Relaxed structures: P42/nmc HfO2(100) on P63mc GaN(11-20)

3 cells of HfO2(100) on 2 of GaN(11-20), with [001] along [0001]; the film is strained by +3.1% and +0.6% in the plane and −1.7% along its normal. The learned potential PET-MAD placed the film on the substrate, for up to three pairs of terminations. DFT then relaxed up to 6 Å on each side of the interface, with the rest of the substrate held and the rest of the film rigid, and the same atoms of each slab alone.

The strained slab of P42/nmc HfO2(100) alone (33 Hf and 66 O atoms), relaxed in r2SCAN+rVV10:
99
Lattice="5.1828 0 0 0 11.0241 0 0 0 32" pbc="T T F"
O 0.053 0.678 7.143
O 0.054 4.353 7.143
O 0.053 8.028 7.143
O 2.47 0.676 7.181
O 2.47 4.351 7.181
O 2.47 8.026 7.181
Hf 1.164 2.515 7.452
Hf 1.164 6.19 7.452
Hf 1.164 9.865 7.452
Hf 3.814 0.678 8.687
Hf 3.814 4.353 8.687
Hf 3.814 8.027 8.687
O 4.99 2.516 8.947
O 4.99 6.191 8.947
O 4.99 9.865 8.947
O 2.459 2.514 8.96
O 2.459 6.189 8.96
O 2.459 9.864 8.96
O 3.224 0.675 10.697
O 3.224 4.349 10.697
O 3.224 8.024 10.697
Hf 1.557 2.519 10.846
Hf 1.557 6.194 10.846
Hf 1.557 9.868 10.846
O 0.662 0.68 10.869
O 0.662 4.355 10.869
O 0.662 8.029 10.869
Hf 4.248 0.678 12.496
O 0.054 2.516 12.497
O 2.663 2.517 12.495
Hf 4.248 4.353 12.496
O 0.054 6.191 12.497
O 2.663 6.191 12.495
Hf 4.248 8.028 12.496
O 0.054 9.866 12.497
O 2.663 9.866 12.495
O 0.626 0.674 14.249
O 3.199 0.669 14.248
Hf 1.615 2.513 14.249
O 0.626 4.349 14.249
O 3.199 4.344 14.248
Hf 1.615 6.188 14.249
O 0.626 8.024 14.249
O 3.199 8.019 14.248
Hf 1.615 9.863 14.249
Hf 4.248 0.678 16.001
O 0.054 2.516 16.002
O 2.663 2.517 16
Hf 4.248 4.353 16.001
O 0.054 6.191 16.002
O 2.663 6.191 16
Hf 4.248 8.028 16.001
O 0.054 9.866 16.002
O 2.663 9.866 16
O 0.626 0.674 17.754
O 3.199 0.669 17.753
Hf 1.615 2.513 17.754
O 0.626 4.349 17.754
O 3.199 4.344 17.753
Hf 1.615 6.188 17.754
O 0.626 8.024 17.754
O 3.199 8.019 17.753
Hf 1.615 9.863 17.754
Hf 4.248 0.678 19.506
O 0.054 2.516 19.507
O 2.663 2.517 19.505
Hf 4.248 4.353 19.506
O 0.054 6.191 19.507
O 2.663 6.191 19.505
Hf 4.248 8.028 19.506
O 0.054 9.866 19.507
O 2.663 9.866 19.505
O 0.67 0.683 21.135
O 0.67 4.358 21.135
O 0.67 8.032 21.135
Hf 1.56 2.524 21.155
Hf 1.56 6.199 21.155
Hf 1.56 9.873 21.155
O 3.236 0.671 21.31
O 3.236 4.345 21.31
O 3.236 8.02 21.31
O 2.45 2.512 23.043
O 2.45 6.187 23.043
O 2.45 9.862 23.043
O 4.985 2.517 23.071
O 4.985 6.192 23.071
O 4.985 9.866 23.071
Hf 3.815 0.678 23.324
Hf 3.815 4.353 23.324
Hf 3.815 8.027 23.324
Hf 1.169 2.519 24.565
Hf 1.169 6.194 24.565
Hf 1.169 9.868 24.565
O 2.479 0.673 24.834
O 2.479 4.348 24.834
O 2.479 8.023 24.834
O 0.062 0.68 24.875
O 0.062 4.355 24.875
O 0.062 8.03 24.875
